Relaxed surfaces of Rh3Bi2S2 (C2/m)

Miller indices refer to the conventional cell with roughly a = 11.3 Å, b = 8.4 Å, c = 8.0 Å, beta = 133.1°. A slab's termination, or an adsorbate's site, needn't be the most stable one. Unless it was free, the lattice is the bulk crystal's, which may come from another functional.

A (001) slab (8 Bi, 12 Rh and 8 S atoms), relaxed in r2SCAN:
28
Lattice="7.0744 0 0 -2.0397 6.774 0 0 0 23.9419" pbc="T T F"
S 2.269 1.023 7.173
S 4.71 4.307 7.173
Bi 1.19 4.373 7.585
Bi 5.753 0.982 7.689
Rh -1.083 6.063 7.855
Rh 3.4 0.128 9.001
Rh 1.233 1.946 9.023
Rh 5.893 3.481 9.001
Rh 3.527 5.032 9.023
Rh 5.573 1.116 10.524
Bi 3.397 2.733 10.499
Bi -1.168 6.126 10.499
S 0.036 2.8 10.81
S 2.364 5.932 10.81
S 1.878 1.035 13.132
S 4.585 4.678 13.132
Bi 5.592 1.102 13.443
Rh 3.416 2.719 13.418
Bi 1.042 4.483 13.443
Rh 3.096 0.354 14.941
Rh 0.681 1.89 14.919
Rh 5.588 3.708 14.941
Rh 3.422 5.577 14.919
Rh 0.957 4.547 16.087
Bi 3.235 2.853 16.253
Bi -1.316 6.236 16.357
S -0.355 2.813 16.769
S 2.239 6.303 16.769

A (11-1) slab (24 Bi, 36 Rh and 24 S atoms), relaxed in r2SCAN:
84
Lattice="7.2307 0 0 -2.6984 13.4032 0 0 0 31.8639" pbc="T T F"
Rh 5.741 6.643 7.559
S 2.265 4.32 8.303
S 4.617 11.012 8.307
S 4.983 0.858 8.472
S 0.178 7.606 8.59
Bi 1.283 0.961 8.741
Bi 5.91 4.28 8.714
Bi 3.582 7.629 8.703
Rh 3.598 2.565 8.916
Bi 1.055 11.038 8.857
Rh -1.244 9.31 8.969
Rh 3.534 5.119 10.076
Rh -1.414 11.863 10.073
Rh 3.648 0.134 10.217
Rh 1.172 3.421 10.156
Rh 3.535 10.165 10.186
Rh -1.054 6.971 10.424
Rh 1.27 0.945 11.529
Rh 3.644 7.627 11.506
S 1.933 9.212 11.509
Bi 3.365 12.621 11.506
S -0.408 2.54 11.557
Bi 3.548 2.644 11.649
Bi 1.183 5.914 11.564
Bi -1.316 9.346 11.749
S 4.903 5.721 11.819
S -0.147 12.467 11.907
Rh 1.081 3.354 13.075
Rh 3.38 10.053 13.058
S 4.597 0.887 14.153
S -0.36 7.571 14.166
Rh 1.187 5.881 14.347
Rh 3.439 12.596 14.322
Bi 1.156 0.748 14.429
Bi 3.446 7.437 14.401
S 2.645 4.111 14.598
Bi 6.007 4.085 14.604
Bi 1.058 10.764 14.582
S 4.903 10.836 14.605
Rh 5.901 1.526 15.932
Rh 1.051 3.046 15.879
Rh 0.936 8.228 15.932
Rh 3.336 9.712 15.866
Rh 3.52 0.007 15.985
Rh 5.767 6.743 15.998
S 4.2 5.62 17.259
Bi 0.815 5.692 17.282
S -0.773 12.344 17.266
Bi 3.096 12.371 17.26
Bi 3.415 2.304 17.435
Rh 5.665 3.86 17.542
Bi -1.574 9.019 17.463
Rh 0.685 10.575 17.517
S -0.026 2.165 17.711
S 2.232 8.885 17.698
Rh 5.723 6.403 18.806
Rh 0.792 13.102 18.788
S 2.02 3.989 19.957
S 4.2 10.735 20.045
Bi 3.189 7.11 20.115
Bi 1.023 0.409 20.215
S 4.979 0.512 20.307
Rh 3.301 2.107 20.335
Bi 0.69 10.542 20.3
Bi 5.738 3.835 20.357
S -0.06 7.244 20.355
Rh -1.772 8.829 20.358
Rh 2.926 9.485 21.44
Rh 0.923 2.918 21.647
Rh 5.568 6.291 21.678
Rh 0.701 13.035 21.708
Rh 3.286 4.592 21.791
Rh -1.661 11.337 21.787
Rh 0.973 0.487 22.948
Rh 3.117 7.146 22.895
Bi 0.817 5.418 23.006
Bi 3.288 2.091 23.123
Bi 3.194 12.176 23.15
Bi -1.709 8.827 23.161
S 1.694 8.85 23.274
S -0.412 2.195 23.392
S 4.486 5.444 23.557
S -0.392 12.136 23.561
Rh 3.362 9.813 24.304

A (010) slab (12 Bi, 18 Rh and 12 S atoms), relaxed in r2SCAN with the first 14 atoms held:
42
Lattice="7.9917 0 0 -0.2798 8.3355 0 0 0 25.2013" pbc="T T F"
Rh 0 0 11.45
S 7.642 2.284 11.481
S 0.07 6.051 11.481
Rh 1.928 2.084 11.641
Rh 5.784 6.252 11.641
S 4.205 1.883 11.801
Rh 3.856 4.168 11.832
S 3.506 6.452 11.801
Bi 1.885 0.104 13.751
Rh 0.033 2.22 13.751
Bi 5.837 4.136 13.751
Bi 1.875 4.2 13.751
Rh 7.679 6.116 13.751
Bi 5.827 8.231 13.751
S 0.147 1.906 6.501
S 7.564 6.43 6.501
S 4.111 2.062 7.171
S 3.6 6.274 7.171
Rh 0 0 7.534
Rh 1.953 2.048 7.672
Rh 5.759 6.287 7.672
Rh 3.856 4.168 7.789
Bi 6.019 0.005 9.491
Rh 4.06 2.007 9.514
Rh 3.652 6.329 9.514
Bi 1.693 8.331 9.491
Bi 1.812 4.075 9.588
Bi 5.9 4.26 9.588
S 4.199 1.89 15.427
S 3.513 6.446 15.427
Rh 1.926 2.023 15.758
Rh 3.856 4.168 15.751
Rh 5.786 6.312 15.758
S 7.669 2.275 16.057
S 0.042 6.06 16.057
Rh 0 0 16.186
Rh 4.044 1.952 17.595
Rh 3.668 6.384 17.595
Bi 2.15 0.038 18.033
Bi 5.561 8.297 18.033
Bi 2.26 4.06 18.105
Bi 5.452 4.276 18.105

A (21-1) slab (20 Bi, 30 Rh and 20 S atoms), relaxed in r2SCAN with the first 18 atoms held:
70
Lattice="11.6234 0 0 -5.6872 10.274 0 0 0 26.504" pbc="T T F"
S 4.059 4.659 11.938
S -1.368 4.096 12.033
S 0.983 9.667 12.117
S -4.444 9.104 12.212
Rh 8.344 3.398 13.112
Rh -1.586 6.11 13.145
Bi 3.947 1.029 13.246
Bi 1.17 6.015 13.223
Bi 9.848 0.915 13.281
Rh 5.509 3.465 13.252
Bi 7.071 5.901 13.258
Rh 2.665 8.602 13.252
Rh 0.98 0.82 13.359
Rh 2.674 3.531 13.392
S -1.849 8.099 14.292
S 4.348 7.537 14.387
S 0.762 2.834 14.471
S 6.958 2.271 14.566
S -1.611 7.408 6.936
S 4.368 7.573 7.203
Bi 3.853 4.175 8.246
Bi 8.61 4.634 8.215
Bi -4.435 9.653 8.364
Bi 1.555 9.326 8.521
Rh -0.18 7.262 8.608
Rh 2.668 1.792 8.745
Rh 4.41 9.164 8.73
Rh 2.93 6.807 8.77
Rh -2.956 7.282 8.754
S 9.965 1.07 9.44
Rh 6.222 4.468 9.398
S 4.426 0.754 9.573
S 1.142 5.799 9.648
S 6.896 6.491 9.913
Rh -3.068 10.151 10.7
Rh 4.404 2.715 10.756
Rh 11.444 0.064 10.88
Bi 7.122 2.481 10.917
Rh 8.545 5.222 10.945
Rh 1.399 7.72 10.894
Rh 2.927 10.157 10.9
Bi 1.279 2.467 10.977
Bi 4.289 7.655 11.044
Bi -1.517 7.814 10.962
Bi -1.884 4.462 15.527
Bi -4.775 9.39 15.542
Bi 1.041 9.549 15.46
Rh 2.473 1.708 15.558
Bi 3.896 4.449 15.587
Rh -0.426 6.866 15.624
Rh 2.404 7.047 15.604
Rh 3.932 9.484 15.61
Rh 6.614 4.215 15.748
Rh -3.225 7.053 15.804
S 4.121 0.439 16.591
S 9.876 1.131 16.856
S 6.592 6.175 16.931
Rh 4.796 2.462 17.106
S 1.053 5.86 17.064
Rh 8.088 0.123 17.734
Rh 8.349 5.138 17.759
Rh 0.92 8.04 17.774
Rh -3.337 9.922 17.75
Rh 5.511 9.941 17.896
Bi 3.776 7.878 17.983
Bi -1.858 7.551 18.14
Bi 2.407 2.296 18.289
Bi 7.165 2.755 18.258
S 0.963 9.631 19.301
S -4.682 9.795 19.568

A (11-1) slab (8 Bi, 12 Rh and 8 S atoms), relaxed in r2SCAN with the first 13 atoms held:
28
Lattice="7.0744 0 0 -2.3162 6.8497 0 0 0 24.9205" pbc="T T F"
Rh 1.02 1.749 10.131
Rh 0.915 6.82 10.209
Bi 3.469 2.455 11.501
S 2.44 5.666 11.493
Bi -1.255 5.993 11.594
Rh 5.93 0.795 11.712
S -0.008 2.8 11.889
Rh 3.537 0 13.031
S 4.766 4.05 14.173
Rh -1.172 6.055 14.35
Bi 6.013 0.857 14.469
S 2.318 1.184 14.57
Bi 1.29 4.395 14.561
Rh 5.94 3.198 7.425
S 2.113 0.737 8.328
S 4.509 4.504 8.449
Bi 1.035 4.227 8.648
Bi 5.696 0.875 8.765
Rh 3.383 2.591 8.805
Rh 5.797 3.452 10.105
Rh 3.736 5.129 15.931
Rh 1.451 6.842 15.923
Rh -1.057 3.403 16.014
Rh 1.353 4.21 17.212
Bi -0.949 5.978 17.21
Bi 3.683 2.555 17.265
S 0.177 2.352 17.645
S 2.62 6.033 17.764

A (53-3) slab (24 Bi, 36 Rh and 24 S atoms), relaxed in r2SCAN with the first 31 atoms held:
84
Lattice="11.6234 0 0 0.0283 13.9153 0 0 0 26.1441" pbc="T T F"
Bi 9.883 12.135 10.871
Rh 2.665 9.474 11.334
Bi 1.17 6.919 11.743
Rh 10.038 7 11.65
S 6.67 0.205 11.773
Bi 7.071 6.812 11.797
S 1.271 13.582 11.962
Rh 8.344 4.321 12.076
Rh 5.509 4.411 12.203
Rh 2.674 4.5 12.33
S 9.775 9.154 12.444
Bi 3.947 2.009 12.609
S 4.348 8.616 12.633
Bi 9.848 1.902 12.663
Rh 0.98 1.821 12.756
Rh 8.381 13.263 13.072
Rh 4.13 10.789 13.388
S 0.762 3.995 13.511
Bi 1.163 10.602 13.535
Bi 6.885 10.708 13.481
S 6.958 3.456 13.7
Rh 2.436 8.111 13.814
Rh 11.224 8.2 13.941
Rh 8.39 8.289 14.068
S 3.867 12.944 14.182
Bi 9.662 5.798 14.347
Bi 3.94 5.692 14.401
S 10.063 12.405 14.371
Rh 6.696 5.611 14.494
Rh 2.445 3.137 14.81
Bi 6.85 0.476 15.273
S 4.054 10.834 7.046
S 9.903 11.422 7.098
Rh 2.647 1.789 8.031
Bi 1.168 13.417 8.034
Bi 7.129 13.244 8.279
Rh 9.995 13.211 8.41
Bi 2.503 8.547 8.72
Rh 5.489 11.125 8.693
Bi 9.52 8.092 8.827
Rh 8.576 10.807 8.816
Rh 2.683 11.245 8.81
S 9.948 1.545 8.871
S 4.441 1.051 9.078
Rh 8.425 5.772 9.71
Bi 7.097 3.261 9.906
S 6.869 9.914 9.954
Bi 1.336 3.012 10.063
Rh 4.341 3.042 10.077
Rh 0.165 8.66 10.051
Rh 2.562 0.346 10.231
S 0.986 10.694 10.206
Rh 11.422 0.689 10.418
Rh 8.513 0.667 10.459
S 4.059 5.273 10.609
S 10.15 4.883 10.742
Rh 7.087 12.042 10.837
Bi 4.172 12.054 10.92
Bi 0.952 0.522 15.2
Rh 9.653 0.561 15.292
S 6.58 7.73 15.399
S 1.038 7.472 15.587
Rh 5.349 11.941 15.707
Rh 8.221 11.941 15.668
S 4.133 1.901 15.903
Rh 4.997 3.923 16.046
Rh 0.793 9.729 16.015
Bi 3.702 9.692 15.988
Rh 2.498 12.196 16.003
S 9.872 2.702 16.155
Bi 9.645 9.362 16.23
Rh 8.307 6.841 16.429
Rh 2.441 1.351 17.307
Rh 8.194 1.806 17.326
Bi 7.246 4.496 17.302
S 6.793 11.06 17.272
Rh 11.257 1.497 17.408
Bi 2.696 4.044 17.439
S 0.803 11.491 17.399
Rh 6.827 13.309 17.724
Bi 9.828 13.168 17.77
Bi 4.04 13.196 18.016
S 1.062 1.876 19.042
S 6.943 1.14 19.073

A (40-3) slab (20 Bi, 30 Rh and 20 S atoms), relaxed in r2SCAN:
70
Lattice="8.4401 0 0 -4.2201 13.26 0 0 0 26.0487" pbc="T T F"
Bi 0 10.101 6.774
S 2.15 4.844 7.205
S 6.29 4.844 7.205
Bi 4.22 11.262 7.497
Rh 0 4.828 7.723
Rh -2.21 9.432 8.131
Rh 2.21 9.432 8.131
S 2.246 0.674 8.279
S 6.194 0.674 8.279
Rh 1.95 2.916 8.279
Rh 6.49 2.916 8.279
Bi 0 7.477 8.477
Rh 0 0.777 8.731
Bi 4.22 7.478 8.669
Bi 4.22 3.412 9.71
Rh 4.22 10.173 9.962
Bi 0 3.376 10.121
S -1.932 10.284 10.129
S 1.932 10.284 10.129
Rh 2.157 1.238 10.493
Rh 6.283 1.238 10.493
Rh -1.849 8.044 10.587
Rh 1.849 8.044 10.587
S 1.941 5.764 10.914
S 6.499 5.764 10.914
Bi 4.22 12.671 11.077
Rh 4.22 5.844 11.267
Bi 0 12.721 11.266
Rh 4.22 2.179 12.157
Bi 4.22 8.472 12.348
Bi 0 8.677 12.426
S 1.96 2.247 12.56
S 6.48 2.247 12.56
Rh 1.859 0 13.024
Rh 6.581 0 13.024
Rh -2.11 6.63 13.024
Rh 2.11 6.63 13.024
S -2.26 11.013 13.488
S 2.26 11.013 13.488
Bi 4.22 4.583 13.622
Bi 0 4.788 13.701
Rh 0 11.081 13.892
Bi 4.22 0.539 14.783
Rh 0 7.416 14.781
Bi 0 0.589 14.972
S -2.279 7.496 15.135
S 2.279 7.496 15.135
Rh 2.371 5.216 15.461
Rh 6.069 5.216 15.461
Rh -2.063 12.022 15.556
Rh 2.063 12.022 15.556
S 2.288 2.976 15.92
S 6.152 2.976 15.92
Bi 4.22 9.884 15.928
Rh 0 3.087 16.086
Bi 0 9.848 16.339
Rh 4.22 12.483 17.318
Bi 0 5.782 17.379
Bi 4.22 5.783 17.572
Rh -2.27 10.344 17.769
Rh 2.27 10.344 17.769
S -1.974 12.586 17.77
S 1.974 12.586 17.77
Rh 2.01 3.828 17.918
Rh 6.43 3.828 17.918
Rh 4.22 8.432 18.326
Bi 0 1.998 18.551
S -2.07 8.416 18.844
S 2.07 8.416 18.844
Bi 4.22 3.159 19.275

A (13-1) slab (16 Bi, 24 Rh and 16 S atoms), relaxed in r2SCAN with the first 20 atoms held:
56
Lattice="8.3402 0 0 -3.7679 12.7023 0 0 0 25.7437" pbc="T T F"
S 6.314 6.629 10.975
Rh 0.268 6.896 11.036
Bi -0.041 0.378 11.18
Bi 4.206 0.498 11.222
S 2.563 7.143 11.156
Rh -1.75 8.716 11.88
Bi 4.402 4.231 12.537
Bi 0.309 4.352 12.58
S 2.278 10.289 12.604
Rh 4.572 10.536 12.723
S -1.473 10.803 12.785
Rh 2.486 6.03 13.171
Rh 6.391 6.233 13.242
Rh 2.554 12.483 13.207
S 2.009 1.46 13.628
Rh 4.304 1.727 13.69
S 6.599 1.974 13.809
Bi 0.227 7.911 13.833
Bi 4.474 8.032 13.876
Rh 2.286 3.547 14.533
Bi 0.111 1.637 7.282
Bi 4.349 2.234 7.337
Rh 1.847 3.492 8.107
Rh 6.843 3.651 8.09
Bi 4.269 5.156 8.309
S 2.324 11.689 8.256
S -1.595 11.822 8.342
Bi 0.269 5.632 8.524
Rh 4.543 11.97 8.741
Rh 6.181 1.055 9.244
Bi 0.278 9.461 9.923
Rh 4.309 3.008 10.127
Bi 4.503 9.368 10.069
S 2.005 2.722 10.16
S 6.608 3.106 10.204
Rh 2.451 11.24 10.538
Rh 2.288 4.963 10.574
Rh -1.8 11.212 10.561
Rh 0.224 5.401 15.104
Bi 0.547 11.774 15.095
Bi 4.629 11.838 15.229
S 6.33 5.327 15.37
S 2.475 5.673 15.464
Rh -1.788 7.507 15.684
Rh 2.092 1.027 15.868
Rh 6.508 1.193 15.962
Rh 4.552 9.322 16.375
Bi 4.304 2.99 16.478
Bi 0.238 2.984 16.605
Rh 2.562 11.25 16.941
S -1.856 8.937 17.306
Rh 4.291 0.417 17.446
S 2.628 9.133 17.372
S 2.186 0.077 18.012
S 6.393 0.406 18.157
Rh 2.302 2.274 18.197

A (11-2) slab (16 Bi, 24 Rh and 16 S atoms), relaxed in r2SCAN with the first 23 atoms held:
56
Lattice="7.0744 0 0 -0.2766 11.8624 0 0 0 28.6051" pbc="T T F"
Rh 3.587 10.611 11.714
Rh 3.633 7.416 11.826
S 5.158 5.782 12.382
Bi 1.658 0.131 12.625
Bi 1.463 6.017 12.63
Rh 1.422 9.006 12.628
S 5.037 0.367 12.873
Rh 6.285 10.595 13.429
Rh 6.332 7.4 13.541
S 0.41 3.061 13.93
Bi 3.871 8.952 14.169
Rh 3.939 6.062 14.303
Bi 4.008 3.172 14.436
S 0.394 9.062 14.675
Rh 1.547 4.723 15.064
Rh 1.594 1.528 15.176
S 2.842 11.756 15.732
Bi 6.498 0.13 15.98
Rh 6.457 3.118 15.977
Bi 6.416 6.106 15.975
S 2.721 6.342 16.223
Rh 4.246 4.708 16.779
Rh 4.292 1.513 16.891
S 4.93 3.146 7.35
Bi 1.279 3.127 7.819
Rh 6.076 1.721 8.741
Rh 6.077 4.507 8.804
S 0.092 11.761 8.988
Bi 3.82 0.155 9.312
Rh 3.711 3.087 9.31
S 0.249 6.298 9.277
Bi 3.693 5.959 9.379
Rh 1.423 1.625 10.171
Rh 1.359 4.479 10.236
S 2.472 8.956 10.549
Rh 6.266 0.025 10.959
Bi 6.104 3.026 11.128
Bi 6.115 9.009 11.077
S 2.748 3.072 11.383
S 5.097 8.997 17.288
Bi 1.789 3.054 17.517
Bi 1.807 9.069 17.491
Rh 1.877 0.225 17.628
S 5.409 3.172 18.05
Rh 6.683 7.669 18.188
Rh 6.429 10.492 18.427
Bi 4.328 0.087 19.293
S 0.468 5.906 19.382
Bi 3.935 6.138 19.373
Rh 4.126 8.978 19.379
S 0.683 0.384 19.579
Rh 1.792 10.451 19.869
Rh 1.695 7.688 19.982
Rh 6.056 6.664 20.8
Bi 6.514 9.25 20.968
S 2.907 9.09 21.346
